Relaxed point defects in Ac3CsSb2Te2 (R-3m)

Each is one defect in a periodic cell, named by the atoms that it adds and removes. Nearby atoms may have rearranged, and its site needn't be the most stable one. Unless it was free, the lattice is the bulk crystal's, which may come from another functional.

Te in place of one Cs atom (Ac18Cs5Sb12Te13, charge +1), relaxed in r2SCAN+rVV10:
48
Lattice="-4.8189 8.3466 0 9.6379 8.3466 0 4.8189 2.7822 -16.7441" pbc="T T T"
Ac 2.447 6.946 -16.715
Ac 7.272 6.925 -16.725
Ac 0.049 11.09 -16.731
Ac 4.867 11.119 -16.739
Sb 4.863 5.537 -14.814
Sb 2.471 9.727 -14.817
Sb 7.257 9.7 -14.834
Sb 12.067 9.721 -14.843
Sb 4.854 13.891 -14.836
Sb 9.67 13.89 -14.845
Ac 12.074 12.499 -12.856
Ac 9.655 16.678 -12.861
Ac 4.859 8.323 -12.815
Ac 9.687 8.323 -12.83
Ac 2.459 12.512 -12.82
Ac 7.256 12.508 -12.844
Te 4.852 11.124 -11.064
Te 7.254 15.279 -11.073
Te 2.411 6.936 -11.035
Te 0.029 11.119 -11.033
Te 9.666 11.114 -11.038
Te 7.305 6.942 -10.942
Cs 2.489 9.756 -8.465
Cs 7.253 18.001 -8.48
Cs 4.729 5.57 -8.421
Cs 7.143 9.881 -8.421
Cs 9.523 13.898 -8.42
Te 3.63 14.593 -7.501
Te 2.387 4.117 -5.791
Te 9.706 8.187 -5.837
Te 0.03 8.371 -5.788
Te 2.593 12.535 -5.821
Te 4.837 8.352 -5.735
Te 7.25 12.492 -5.728
Ac 2.433 6.95 -3.966
Ac 0.003 2.831 -3.884
Ac -2.285 6.862 -3.89
Ac 7.187 6.971 -3.851
Ac -0.068 11.097 -3.91
Ac 4.95 11.078 -3.851
Sb 4.829 5.534 -1.983
Sb -2.399 9.691 -2.014
Sb 2.421 9.745 -2.029
Sb 4.854 13.902 -1.99
Sb 0.064 5.524 -1.95
Sb 7.296 9.71 -1.931
Ac 4.838 8.323 -0.001
Ac 2.444 12.504 -0.024

Te in place of one Cs atom (Ac18Cs5Sb12Te13, charge -1), relaxed in r2SCAN+rVV10:
48
Lattice="-4.8189 8.3466 0 9.6379 8.3466 0 4.8189 2.7822 -16.7441" pbc="T T T"
Ac 7.266 6.913 -16.742
Sb 4.845 5.529 -14.805
Sb 2.446 9.676 -14.829
Sb 7.276 9.667 -14.799
Sb 12.086 9.696 -14.8
Sb 4.839 13.875 -14.815
Sb 9.684 13.861 -14.825
Ac 2.415 12.444 -12.872
Ac 7.246 12.48 -12.874
Ac 4.837 8.311 -12.842
Ac 9.718 8.302 -12.796
Ac 12.081 12.484 -12.818
Ac 9.693 16.634 -12.829
Te 4.794 11.109 -11.125
Te 7.316 15.213 -11.089
Te 2.472 6.914 -10.962
Te 7.291 6.898 -11.044
Te 0.013 11.073 -10.99
Te 9.64 11.117 -11.044
Te 8.69 7.148 -8.411
Cs 2.467 9.803 -8.387
Cs 6.949 10.219 -8.366
Cs 9.578 13.877 -8.372
Cs 7.077 17.861 -8.424
Cs 5.05 5.56 -8.332
Te 2.442 4.113 -5.779
Te 0.02 8.31 -5.764
Te 4.819 8.337 -5.721
Te 9.65 8.272 -5.693
Te 2.456 12.413 -5.645
Te 7.266 12.533 -5.617
Ac 7.231 6.882 -3.956
Ac 0.03 2.751 -3.904
Ac -2.361 6.923 -3.879
Ac 2.43 6.905 -3.935
Ac 0.017 11.075 -3.916
Ac 4.856 11.086 -3.874
Sb 4.836 5.515 -1.955
Sb 0.044 5.521 -1.933
Sb -2.386 9.691 -1.932
Sb 2.432 9.676 -1.936
Sb 7.273 9.667 -1.946
Sb 4.841 13.878 -1.935
Ac 0.045 8.304 0.001
Ac 4.855 8.291 -0.011
Ac 2.434 12.473 -0.009
Ac 7.254 12.459 -0.023
Ac 4.842 16.64 -0.007

Sb in place of one Cs atom (Ac18Cs5Sb13Te12, charge +2), relaxed in r2SCAN+rVV10:
48
Lattice="-4.8189 8.3466 0 9.6379 8.3466 0 4.8189 2.7822 -16.7441" pbc="T T T"
Ac 7.243 6.948 -16.724
Ac 2.409 6.954 -16.735
Ac 0.002 11.123 -16.741
Sb 4.87 5.558 -14.764
Sb 7.247 9.691 -14.78
Sb 12.034 9.72 -14.812
Sb 2.44 9.761 -14.794
Sb 4.81 13.908 -14.776
Sb 9.648 13.898 -14.839
Ac 4.756 8.38 -12.883
Ac 9.713 8.323 -12.766
Ac 2.461 12.497 -12.755
Ac 7.253 12.503 -12.824
Ac 12.055 12.507 -12.848
Ac 9.624 16.672 -12.84
Te 2.432 6.95 -11.049
Te 0.014 11.126 -11.033
Te 4.864 11.075 -11.02
Te 9.656 11.114 -11.015
Te 7.268 15.263 -11.003
Te 7.734 6.671 -10.273
Cs 2.432 9.699 -8.454
Cs 7.269 18.061 -8.46
Cs 4.652 5.556 -8.399
Cs 7.148 9.913 -8.4
Cs 9.589 13.916 -8.407
Sb 4.406 14.16 -7.869
Te 9.574 8.085 -6.091
Te 2.622 12.706 -6.094
Te 2.364 4.129 -5.759
Te 0.003 8.382 -5.776
Te 4.834 8.357 -5.764
Te 7.173 12.557 -5.776
Ac 2.411 6.969 -3.961
Ac -0.04 2.858 -3.908
Ac -2.379 6.942 -3.932
Ac 7.187 6.975 -3.893
Ac -0.079 11.106 -3.913
Ac 4.851 11.12 -3.918
Sb 4.823 5.547 -2
Sb -0.001 5.551 -1.977
Sb -2.439 9.736 -2.016
Sb 7.248 9.739 -1.981
Sb 2.397 9.761 -2.008
Sb 4.817 13.926 -1.99
Ac 4.811 8.334 -0.005
Ac 0.021 8.358 -0.01
Ac 2.412 12.514 -0.014

Sb in place of one Cs atom (Ac18Cs5Sb13Te12, charge -2), loosely relaxed in r2SCAN+rVV10:
48
Lattice="-4.8189 8.3466 0 9.6379 8.3466 0 4.8189 2.7822 -16.7441" pbc="T T T"
Ac 7.243 6.981 -16.685
Ac 4.868 11.149 -16.697
Ac 9.63 11.133 -16.664
Ac 7.235 15.305 -16.694
Ac 12.042 15.281 -16.715
Ac 9.636 19.461 -16.724
Sb 2.429 9.755 -14.856
Sb 4.812 5.497 -14.819
Sb 12.043 9.731 -14.769
Sb 4.825 13.929 -14.809
Sb 9.616 13.908 -14.755
Sb 7.257 9.765 -14.746
Ac 4.756 8.252 -12.995
Ac 9.721 16.732 -12.852
Ac 2.452 12.509 -12.756
Ac 12.017 12.511 -12.798
Ac 9.654 8.258 -12.697
Ac 7.083 12.618 -12.63
Te 2.422 6.938 -10.968
Te 7.067 7.275 -10.989
Te 5.025 10.693 -10.978
Te -0.026 11.137 -10.99
Te 9.626 11.146 -10.965
Te 7.462 15.496 -10.984
Sb 4.178 13.422 -10.233
Cs 5.045 5.553 -8.391
Cs 2.495 9.917 -8.384
Cs 11.998 9.708 -8.32
Cs 9.565 13.93 -8.33
Cs 7.344 9.755 -8.226
Te 2.43 4.191 -5.728
Te 4.82 8.339 -5.721
Te 0.025 8.374 -5.719
Te 9.668 8.354 -5.651
Te 2.419 12.519 -5.652
Te 7.252 12.531 -5.667
Ac 0.014 2.792 -3.859
Ac -2.392 6.96 -3.875
Ac 2.418 6.964 -3.876
Ac 7.246 6.956 -3.885
Ac 0.013 11.147 -3.866
Ac 4.837 11.137 -3.894
Sb 0.014 5.578 -1.902
Sb 4.821 5.583 -1.912
Sb -2.392 9.747 -1.894
Sb 2.434 9.745 -1.925
Sb 7.221 9.729 -1.915
Sb 4.824 13.901 -1.922

Sb in place of one Cs atom (Ac18Cs5Sb13Te12, charge +1, atomic moments summing to 0.5 μB), loosely relaxed in r2SCAN+rVV10:
48
Lattice="-4.8189 8.3466 0 9.6379 8.3466 0 4.8189 2.7822 -16.7441" pbc="T T T"
Ac 7.257 6.93 -16.727
Ac 2.443 6.953 -16.715
Ac 0.046 11.11 -16.729
Ac 9.645 11.112 -16.731
Sb 4.851 5.552 -14.8
Sb 2.454 9.733 -14.801
Sb 7.249 9.71 -14.816
Sb 12.067 9.718 -14.832
Sb 4.847 13.886 -14.823
Sb 9.667 13.892 -14.824
Ac 4.854 8.343 -12.791
Ac 9.669 8.319 -12.813
Ac 2.442 12.521 -12.8
Ac 7.249 12.509 -12.817
Ac 12.072 12.501 -12.84
Ac 9.637 16.67 -12.834
Te 2.403 6.945 -11.025
Te 0.017 11.106 -11.016
Te 9.673 11.114 -11.018
Te 4.83 11.156 -11.016
Te 7.223 15.274 -11.015
Te 7.278 6.954 -10.914
Cs 7.249 18.013 -8.456
Cs 4.732 5.548 -8.431
Cs 2.475 9.738 -8.437
Cs 7.174 9.884 -8.439
Cs 9.559 13.905 -8.427
Sb 3.981 14.394 -7.661
Te 9.63 8.193 -5.91
Te 2.548 12.599 -5.892
Te 2.391 4.109 -5.778
Te 4.882 8.324 -5.758
Te 0.029 8.362 -5.783
Te 7.245 12.517 -5.756
Ac 2.442 6.946 -3.968
Ac -0.003 2.821 -3.899
Ac -2.333 6.898 -3.915
Ac -0.04 11.094 -3.911
Ac 4.91 11.1 -3.898
Ac 7.209 6.963 -3.818
Sb 0.04 5.536 -1.982
Sb 4.832 5.533 -1.981
Sb -2.398 9.708 -2.02
Sb 2.431 9.735 -2.024
Sb 7.272 9.727 -1.955
Sb 4.853 13.9 -1.983
Ac 0.036 8.332 -0.003
Ac 2.442 12.492 -0.009

Sb in place of one Cs atom (Ac18Cs5Sb13Te12, charge -1, atomic moments summing to 0.5 μB), loosely relaxed in r2SCAN+rVV10:
48
Lattice="-4.8189 8.3466 0 9.6379 8.3466 0 4.8189 2.7822 -16.7441" pbc="T T T"
Ac 2.407 6.943 -16.72
Ac 7.237 6.964 -16.715
Ac 4.847 11.14 -16.726
Ac 9.637 11.128 -16.689
Ac 7.238 15.303 -16.717
Ac 9.63 19.467 -16.734
Sb 4.833 5.507 -14.792
Sb 7.24 9.747 -14.767
Sb 12.05 9.729 -14.765
Sb 2.406 9.776 -14.814
Sb 4.827 13.918 -14.829
Sb 9.633 13.91 -14.757
Ac 4.74 8.278 -12.975
Ac 9.641 8.29 -12.781
Ac 2.49 12.548 -12.759
Ac 12.032 12.502 -12.789
Ac 7.156 12.558 -12.763
Ac 9.686 16.717 -12.828
Te 2.415 6.944 -10.969
Te 7.067 7.249 -10.954
Te 0.026 11.148 -10.977
Te 9.623 11.127 -10.985
Te 7.346 15.395 -10.963
Te 4.996 10.785 -10.937
Sb 4.41 13.618 -10.267
Cs 4.961 5.564 -8.333
Cs 2.477 9.847 -8.329
Cs 9.568 13.902 -8.322
Cs 7.18 18.044 -8.317
Cs 7.334 9.774 -8.211
Te 2.423 4.182 -5.718
Te 4.821 8.343 -5.697
Te 9.657 8.345 -5.653
Te 0.022 8.36 -5.71
Te 2.42 12.519 -5.659
Te 7.24 12.529 -5.659
Ac 0.006 2.783 -3.868
Ac -2.401 6.958 -3.882
Ac 2.417 6.956 -3.873
Ac 7.244 6.951 -3.885
Ac 0.014 11.14 -3.871
Ac 4.831 11.139 -3.889
Sb 0.007 5.571 -1.901
Sb 4.823 5.576 -1.908
Sb -2.4 9.74 -1.9
Sb 2.431 9.738 -1.916
Sb 7.22 9.735 -1.902
Sb 4.827 13.905 -1.91

Sb in place of one Ac atom (Ac17Cs6Sb13Te12, charge -4), loosely relaxed in r2SCAN+rVV10:
48
Lattice="-4.8189 8.3466 0 9.6379 8.3466 0 4.8189 2.7822 -16.7441" pbc="T T T"
Ac 2.449 6.887 -16.716
Ac 7.208 6.889 -16.739
Ac 4.75 11.126 -16.74
Sb 2.463 9.679 -14.754
Sb 7.247 9.748 -14.799
Sb 4.844 13.909 -14.806
Sb 9.625 13.916 -14.789
Sb 4.912 5.625 -14.727
Sb 11.98 9.511 -14.485
Ac 12.123 12.472 -13.026
Ac 2.391 12.463 -12.917
Ac 7.247 12.519 -12.861
Ac 4.84 8.342 -12.839
Ac 9.569 8.303 -12.783
Ac 9.696 16.676 -12.846
Te 2.441 6.882 -10.977
Te 0.003 11.119 -10.97
Te 9.666 11.15 -10.994
Te 4.855 11.151 -10.956
Te 7.216 6.887 -10.9
Te 7.25 15.262 -10.937
Cs 0.057 5.557 -8.378
Cs 4.785 5.551 -8.37
Cs 2.442 9.734 -8.359
Cs 12.03 9.733 -8.357
Cs 7.271 9.74 -8.348
Cs 4.847 13.937 -8.336
Te 2.433 4.191 -5.777
Te 0.028 8.341 -5.771
Te 2.364 12.635 -5.786
Te 7.278 12.564 -5.817
Te 4.873 8.282 -5.747
Te 9.651 8.341 -5.725
Ac 4.753 11.182 -3.992
Ac 0.037 2.784 -3.886
Ac 2.439 6.981 -3.87
Ac 0.026 11.132 -3.881
Ac -2.421 6.96 -3.831
Ac 7.313 7.013 -3.644
Sb 7.128 9.991 -2.228
Sb 4.769 5.547 -1.958
Sb -2.357 9.765 -2.006
Sb 4.957 13.804 -1.982
Sb 0.031 5.569 -1.946
Sb 2.411 9.759 -1.929
Sb 8.181 8.257 -0.127
Ac 4.95 8.346 -0.006
Ac 2.486 12.674 -0.028

Sb in place of one Ac atom (Ac17Cs6Sb13Te12, charge -1, atomic moments summing to 0.4 μB), relaxed in r2SCAN+rVV10:
48
Lattice="-4.8189 8.3466 0 9.6379 8.3466 0 4.8189 2.7822 -16.7441" pbc="T T T"
Ac 7.182 6.898 -16.733
Ac 2.448 6.984 -16.667
Ac 4.746 11.126 -16.73
Ac 9.636 11.119 -16.742
Sb 4.82 5.574 -14.772
Sb 2.421 9.738 -14.771
Sb 7.233 9.738 -14.811
Sb 12.06 9.738 -14.796
Sb 4.826 13.919 -14.799
Sb 9.632 13.908 -14.802
Ac 2.38 12.5 -12.885
Ac 12.093 12.561 -12.865
Ac 9.692 16.711 -12.856
Ac 4.808 8.347 -12.843
Ac 9.615 8.34 -12.848
Ac 7.226 12.509 -12.845
Te 2.407 6.951 -10.953
Te 7.264 6.961 -11.002
Te -0.001 11.134 -10.986
Te 9.667 11.131 -11.03
Te 4.822 11.153 -10.988
Te 7.245 15.317 -11.027
Cs 4.856 5.575 -8.363
Cs 12.04 9.735 -8.377
Cs 2.417 9.761 -8.365
Cs 7.241 9.759 -8.371
Cs 4.832 13.924 -8.363
Cs 9.612 13.889 -8.376
Te 2.414 4.191 -5.761
Te 0.009 8.338 -5.757
Te 9.615 8.348 -5.718
Te 4.84 8.358 -5.706
Te 2.424 12.541 -5.707
Te 7.219 12.527 -5.707
Ac 0.033 2.786 -3.871
Ac -2.402 6.999 -3.866
Ac 2.404 6.956 -3.888
Ac -0.023 11.118 -3.888
Ac 4.8 11.127 -3.885
Ac 7.24 6.965 -3.815
Sb -2.41 9.742 -1.964
Sb -0.002 5.575 -1.942
Sb 4.797 5.556 -1.937
Sb 2.408 9.738 -1.93
Sb 7.224 9.789 -1.911
Sb 4.847 13.892 -1.902
Sb 8.934 7.952 -0.271
Ac 2.405 12.522 0.001

Cs in place of one Te atom (Ac18Cs7Sb12Te11, charge +3), relaxed in r2SCAN+rVV10:
48
Lattice="-4.8189 8.3466 0 9.6379 8.3466 0 4.8189 2.7822 -16.7441" pbc="T T T"
Sb 9.522 13.834 -14.976
Sb 4.95 13.978 -14.872
Sb 7.228 9.741 -14.766
Sb 12.07 9.749 -14.765
Sb 4.811 5.533 -14.738
Sb 2.38 9.751 -14.736
Ac 11.809 12.639 -13.122
Ac 2.674 12.684 -13.128
Ac 9.619 16.412 -13.133
Ac 4.805 8.33 -12.817
Ac 9.651 8.372 -12.82
Ac 7.196 12.473 -12.781
Te 7.182 6.826 -10.996
Te 2.357 6.921 -11.023
Te 4.666 11.148 -10.99
Te 9.767 11.162 -11.013
Te 7.327 15.402 -11.023
Cs 0.097 11.131 -10.605
Cs 7.24 9.755 -8.369
Cs 4.861 13.932 -8.357
Cs 9.608 13.896 -8.36
Cs 4.829 5.841 -8.174
Cs 2.667 9.597 -8.166
Cs 11.797 9.596 -8.197
Te 2.406 4.168 -5.789
Te -0.004 8.349 -5.815
Te 2.411 12.516 -5.774
Te 9.589 8.324 -5.692
Te 7.242 12.528 -5.732
Te 4.867 8.372 -5.641
Ac -0.012 11.108 -3.968
Ac -0.003 2.777 -3.913
Ac 7.243 6.932 -3.881
Ac -2.399 6.967 -3.93
Ac 2.381 6.951 -3.948
Ac 4.841 11.169 -3.901
Sb 4.776 5.534 -1.996
Sb 2.402 9.736 -1.975
Sb 0.007 5.57 -1.945
Sb -2.394 9.746 -1.941
Sb 7.226 9.735 -1.928
Sb 4.856 13.934 -1.937
Ac 2.388 12.554 -0.159
Ac -2.374 4.18 -0.082
Ac 4.779 8.267 -0.111
Ac 0.013 0.015 -0.02
Ac 2.403 4.187 -0.04
Ac 0.027 8.342 -0.05

Cs in place of one Sb atom (Ac18Cs7Sb11Te12, charge +4), relaxed in r2SCAN+rVV10:
48
Lattice="-4.8189 8.3466 0 9.6379 8.3466 0 4.8189 2.7822 -16.7441" pbc="T T T"
Sb 4.932 5.56 -14.806
Sb 7.265 9.748 -14.799
Sb 12.02 9.697 -14.789
Sb 2.451 9.804 -14.811
Sb 9.574 13.894 -14.798
Cs 4.7 13.891 -14.542
Ac 4.852 8.363 -12.867
Ac 12.102 12.616 -12.874
Ac 9.613 16.629 -12.852
Ac 9.712 8.757 -12.572
Ac 7.576 12.36 -12.588
Ac 2.017 12.243 -12.54
Te 7.381 6.871 -11.241
Te 4.839 11.259 -11.195
Te 7.11 15.219 -11.15
Te 2.445 7 -11.037
Te -0.266 10.963 -10.85
Te 9.855 11.291 -10.688
Cs 4.814 5.573 -8.359
Cs 7.133 9.701 -8.4
Cs 2.448 9.761 -8.359
Cs 4.779 13.873 -8.397
Cs 0.034 5.755 -8.288
Cs -2.394 9.598 -8.189
Te 9.559 8.306 -5.797
Te 7.225 12.529 -5.789
Te 2.413 4.176 -5.713
Te 4.817 8.348 -5.732
Te 0.064 8.391 -5.685
Te 2.416 12.529 -5.723
Ac -2.438 6.995 -4.067
Ac 2.45 6.966 -3.965
Ac 4.836 11.132 -3.96
Ac 9.605 11.068 -4.031
Ac 7.207 6.957 -3.938
Ac 0.019 11.158 -3.905
Sb -0.105 5.514 -2.108
Sb 7.24 9.746 -1.951
Sb 4.915 13.963 -2.011
Sb 4.817 5.527 -1.86
Sb -2.373 9.763 -1.903
Sb 2.376 9.761 -1.862
Ac 2.18 4.297 -0.257
Ac -0.017 8.089 -0.239
Ac 2.647 12.665 -0.215
Ac 0.025 0.027 -0.034
Ac 4.829 8.344 -0.033
Ac 7.214 12.481 -0.022

Cs in place of one Sb atom (Ac18Cs7Sb11Te12, charge +3, atomic moments summing to 0.2 μB), relaxed in r2SCAN+rVV10:
48
Lattice="-4.8189 8.3466 0 9.6379 8.3466 0 4.8189 2.7822 -16.7441" pbc="T T T"
Sb 4.922 5.552 -14.793
Sb 7.265 9.729 -14.812
Sb 12.022 9.694 -14.803
Sb 2.448 9.812 -14.802
Sb 9.606 13.911 -14.826
Cs 4.71 13.903 -14.475
Ac 4.854 8.361 -12.883
Ac 12.077 12.591 -12.888
Ac 9.609 16.63 -12.872
Ac 7.556 12.352 -12.663
Ac 9.679 8.743 -12.618
Ac 2.01 12.258 -12.542
Te 7.356 6.88 -11.19
Te 4.836 11.258 -11.187
Te 7.108 15.217 -11.176
Te 2.437 6.993 -11.048
Te -0.259 10.957 -10.852
Te 9.814 11.269 -10.706
Cs 4.817 5.572 -8.368
Cs 7.138 9.715 -8.396
Cs 2.449 9.757 -8.368
Cs 4.807 13.879 -8.399
Cs 0.012 5.745 -8.305
Cs 7.234 17.945 -8.219
Te 9.572 8.314 -5.787
Te 7.228 12.528 -5.774
Te 2.414 4.175 -5.729
Te 4.822 8.348 -5.735
Te 0.054 8.388 -5.697
Te 2.42 12.531 -5.729
Ac -0.019 2.733 -3.999
Ac -2.425 6.993 -4.025
Ac 2.449 6.965 -3.962
Ac 7.215 6.959 -3.928
Ac 4.84 11.129 -3.946
Ac 0.018 11.157 -3.903
Sb -0.07 5.535 -2.089
Sb 4.899 13.956 -2.003
Sb 4.818 5.532 -1.882
Sb 7.242 9.748 -1.947
Sb -2.374 9.757 -1.9
Sb 2.383 9.759 -1.895
Ac 2.209 4.294 -0.221
Ac 0.011 8.12 -0.192
Ac 2.628 12.643 -0.197
Ac 0.024 0.026 -0.025
Ac 4.82 8.344 -0.022
Ac 7.232 12.496 -0.013

Cs in place of one Ac atom (Ac17Cs7Sb12Te12, charge -2), relaxed in r2SCAN+rVV10:
48
Lattice="-4.8189 8.3466 0 9.6379 8.3466 0 4.8189 2.7822 -16.7441" pbc="T T T"
Ac 2.39 6.97 -16.693
Ac 0.002 11.107 -16.699
Ac 7.258 15.32 -16.704
Sb 2.494 9.794 -14.873
Sb 11.977 9.786 -14.881
Sb 9.639 13.819 -14.873
Sb 4.833 5.562 -14.826
Sb 7.224 9.721 -14.82
Sb 4.823 13.912 -14.831
Ac 9.678 8.34 -12.859
Ac 7.239 12.544 -12.858
Ac 4.792 8.338 -12.843
Ac 2.398 12.505 -12.827
Ac 12.081 12.534 -12.814
Cs 9.618 16.68 -12.613
Te 7.25 6.995 -11.051
Te 4.824 11.105 -11.023
Te 9.635 11.128 -11.022
Te 2.668 6.836 -10.863
Te 0.044 11.407 -10.856
Te 6.925 15.112 -10.839
Cs 2.397 9.718 -8.428
Cs 7.236 9.739 -8.411
Cs 9.647 13.93 -8.45
Cs 7.252 18.073 -8.449
Cs 4.962 5.647 -8.256
Cs 4.662 13.82 -8.336
Te 2.401 4.17 -5.788
Te -0.005 8.338 -5.782
Te 9.636 8.337 -5.777
Te 7.233 12.523 -5.782
Te 4.827 8.378 -5.734
Te 2.415 12.496 -5.695
Ac -0.001 2.78 -3.921
Ac -2.408 6.954 -3.922
Ac 2.407 6.951 -3.924
Ac 7.234 6.965 -3.892
Ac -0.021 11.118 -3.919
Ac 4.844 11.137 -3.887
Sb 4.814 5.541 -1.989
Sb -0.002 5.555 -1.98
Sb -2.423 9.734 -1.978
Sb 2.399 9.749 -1.999
Sb 7.253 9.748 -1.967
Sb 4.831 13.919 -1.963
Ac 2.411 4.174 -0.005
Ac 4.807 8.338 -0.03
Ac 0.02 8.353 -0.019

Cs in place of one Ac atom (Ac17Cs7Sb12Te12, charge -1, atomic moments summing to 0.5 μB), relaxed in r2SCAN+rVV10:
48
Lattice="-4.8189 8.3466 0 9.6379 8.3466 0 4.8189 2.7822 -16.7441" pbc="T T T"
Ac 2.414 6.971 -16.72
Ac 0.006 11.111 -16.714
Ac 7.249 15.324 -16.725
Sb 2.49 9.784 -14.868
Sb 11.969 9.79 -14.88
Sb 9.651 13.806 -14.871
Sb 4.83 5.557 -14.825
Sb 7.229 9.736 -14.826
Sb 4.825 13.909 -14.834
Ac 4.8 8.337 -12.832
Ac 9.665 8.338 -12.838
Ac 2.398 12.515 -12.814
Ac 7.216 12.538 -12.827
Ac 12.103 12.531 -12.776
Cs 9.619 16.68 -12.604
Te 7.246 6.993 -11.048
Te 4.812 11.099 -11.019
Te 9.638 11.129 -11.029
Te 2.673 6.836 -10.869
Te 0.055 11.4 -10.849
Te 6.922 15.116 -10.845
Cs 2.401 9.716 -8.421
Cs 7.236 9.74 -8.411
Cs 9.644 13.935 -8.449
Cs 7.251 18.073 -8.447
Cs 4.966 5.647 -8.252
Cs 4.659 13.819 -8.338
Te 2.401 4.175 -5.786
Te -0.008 8.341 -5.776
Te 9.636 8.338 -5.769
Te 7.234 12.526 -5.774
Te 4.829 8.381 -5.724
Te 2.412 12.496 -5.684
Ac 0.002 2.78 -3.935
Ac -2.407 6.953 -3.932
Ac 2.405 6.951 -3.945
Ac 7.24 6.964 -3.907
Ac -0.025 11.117 -3.937
Ac 4.847 11.14 -3.902
Sb 4.806 5.544 -1.987
Sb 0.004 5.558 -1.981
Sb -2.42 9.736 -1.972
Sb 7.25 9.746 -1.961
Sb 2.392 9.755 -1.988
Sb 4.83 13.917 -1.955
Ac 4.801 8.324 -0.06
Ac 2.406 4.17 -0.007
Ac 0.018 8.351 -0.029

Ac in place of one Te atom (Ac19Cs6Sb12Te11, charge +1, atomic moments summing to 0.7 μB), relaxed in r2SCAN+rVV10:
48
Lattice="-4.8189 8.3466 0 9.6379 8.3466 0 4.8189 2.7822 -16.7441" pbc="T T T"
Ac 7.227 6.972 -16.732
Sb 2.484 9.798 -14.889
Sb 11.978 9.786 -14.894
Sb 9.663 13.769 -14.891
Sb 4.816 5.586 -14.763
Sb 7.219 9.772 -14.769
Sb 4.805 13.928 -14.756
Ac 9.65 16.603 -13.367
Ac 9.65 8.389 -12.859
Ac 12.063 12.51 -12.872
Ac 4.799 8.398 -12.837
Ac 2.384 12.503 -12.847
Ac 7.246 12.564 -12.847
Te 7.218 6.969 -11.02
Te 2.244 7.151 -10.987
Te 4.829 11.197 -10.994
Te 9.674 11.171 -11.01
Te 7.396 15.523 -11
Ac -0.009 9.623 -10.284
Cs 4.791 5.606 -8.355
Cs 7.237 9.731 -8.358
Cs 4.86 13.996 -8.373
Cs 9.624 13.85 -8.331
Cs 2.905 9.797 -8.078
Cs 11.557 9.789 -8.061
Te -0.004 8.378 -5.912
Te 2.388 4.198 -5.757
Te 7.229 12.526 -5.757
Te 2.435 12.555 -5.759
Te 4.918 8.303 -5.653
Te 9.564 8.307 -5.629
Ac -0.001 11.133 -3.979
Ac -0.009 2.807 -3.886
Ac -2.382 6.973 -3.922
Ac 2.394 6.973 -3.944
Ac 4.839 11.15 -3.9
Ac 7.235 6.909 -3.822
Sb 4.777 5.519 -1.972
Sb 0.021 5.592 -1.953
Sb -2.393 9.765 -1.965
Sb 2.391 9.754 -2.005
Sb 7.227 9.749 -1.947
Sb 4.852 13.906 -1.915
Ac 4.78 8.308 -0.074
Ac 0.011 0.038 -0.039
Ac -2.37 4.18 -0.034
Ac 0.029 8.391 -0.024
Ac 2.384 12.51 -0.034

Ac in place of one Te atom (Ac19Cs6Sb12Te11, charge +3), relaxed in r2SCAN+rVV10:
48
Lattice="-4.8189 8.3466 0 9.6379 8.3466 0 4.8189 2.7822 -16.7441" pbc="T T T"
Sb 12.002 9.788 -14.861
Sb 9.677 13.901 -14.856
Sb 2.465 9.798 -14.842
Sb 7.218 9.779 -14.82
Sb 4.802 13.944 -14.808
Sb 4.814 5.587 -14.745
Ac 9.653 16.718 -13.249
Ac 4.851 8.411 -12.867
Ac 9.593 8.373 -12.909
Ac 2.439 12.543 -12.857
Ac 12.03 12.5 -12.903
Ac 7.241 12.556 -12.936
Te 4.896 11.238 -11.073
Te 9.614 11.153 -11.13
Te 7.214 6.959 -11.02
Te 7.354 15.488 -10.95
Te 2.324 7.058 -10.935
Ac 0.048 8.688 -9.448
Cs 7.217 9.689 -8.384
Cs 4.843 14.019 -8.352
Cs 4.835 5.553 -8.341
Cs 9.553 13.494 -8.272
Cs 11.39 10.001 -8.182
Cs 3.121 10.108 -8.161
Te 0.009 8.437 -6.141
Te 2.403 4.226 -5.725
Te 4.888 8.332 -5.687
Te 9.579 8.347 -5.677
Te 7.185 12.506 -5.741
Te 2.427 12.608 -5.709
Ac -2.424 6.973 -3.96
Ac 2.416 7.004 -3.965
Ac 0.001 11.184 -3.969
Ac -0.019 2.812 -3.886
Ac 4.824 11.158 -3.886
Ac 7.234 6.975 -3.845
Sb 0.01 5.63 -2.002
Sb 4.774 5.575 -1.981
Sb -2.385 9.766 -2.001
Sb 2.379 9.769 -2.006
Sb 7.226 9.773 -1.926
Sb 4.855 13.943 -1.938
Ac 0.024 0.055 -0.054
Ac -2.363 4.213 -0.055
Ac 0.011 8.395 -0.063
Ac 4.782 8.355 -0.082
Ac 2.384 12.54 -0.073
Ac 2.393 4.198 -0.036

Ac in place of one Te atom (Ac19Cs6Sb12Te11, charge +5), relaxed in r2SCAN+rVV10:
48
Lattice="-4.8189 8.3466 0 9.6379 8.3466 0 4.8189 2.7822 -16.7441" pbc="T T T"
Sb 9.541 13.693 -14.978
Sb 4.983 14.047 -14.888
Sb 7.198 9.751 -14.763
Sb 11.98 9.772 -14.802
Sb 4.747 5.579 -14.737
Sb 2.237 9.822 -14.446
Ac 9.302 16.234 -13.255
Ac 2.657 12.978 -13.195
Ac 11.866 12.548 -13.018
Ac 4.916 8.295 -12.882
Ac 9.626 8.446 -12.778
Ac 7.176 12.465 -12.811
Ac 1.642 10.101 -11.27
Te 2.254 7.065 -10.969
Te 9.674 11.229 -10.994
Te 7.22 15.321 -10.99
Te 7.186 6.924 -10.932
Te 4.562 11.166 -10.917
Cs 7.232 9.775 -8.27
Cs 9.54 13.888 -8.275
Cs 4.79 5.681 -8.187
Cs 11.891 9.69 -8.24
Cs 4.822 13.977 -8.243
Cs 2.646 9.654 -7.789
Te -0.047 8.335 -5.76
Te 2.366 4.166 -5.747
Te 9.609 8.369 -5.686
Te 7.196 12.53 -5.685
Te 2.39 12.551 -5.679
Te 4.888 8.317 -5.58
Ac -0.057 11.103 -3.958
Ac -0.03 2.794 -3.905
Ac 2.353 6.931 -3.943
Ac -2.433 6.976 -3.917
Ac 7.276 6.961 -3.872
Ac 4.822 11.152 -3.881
Sb 4.779 5.521 -2
Sb 2.357 9.718 -1.95
Sb -0.045 5.593 -1.893
Sb -2.438 9.739 -1.877
Sb 7.21 9.757 -1.88
Sb 4.856 13.949 -1.88
Ac 4.75 8.23 -0.166
Ac 2.388 12.54 -0.211
Ac 2.388 4.216 -0.094
Ac 7.22 12.516 -0.067
Ac -0.002 8.37 -0.041
Ac 9.599 8.377 -0.011
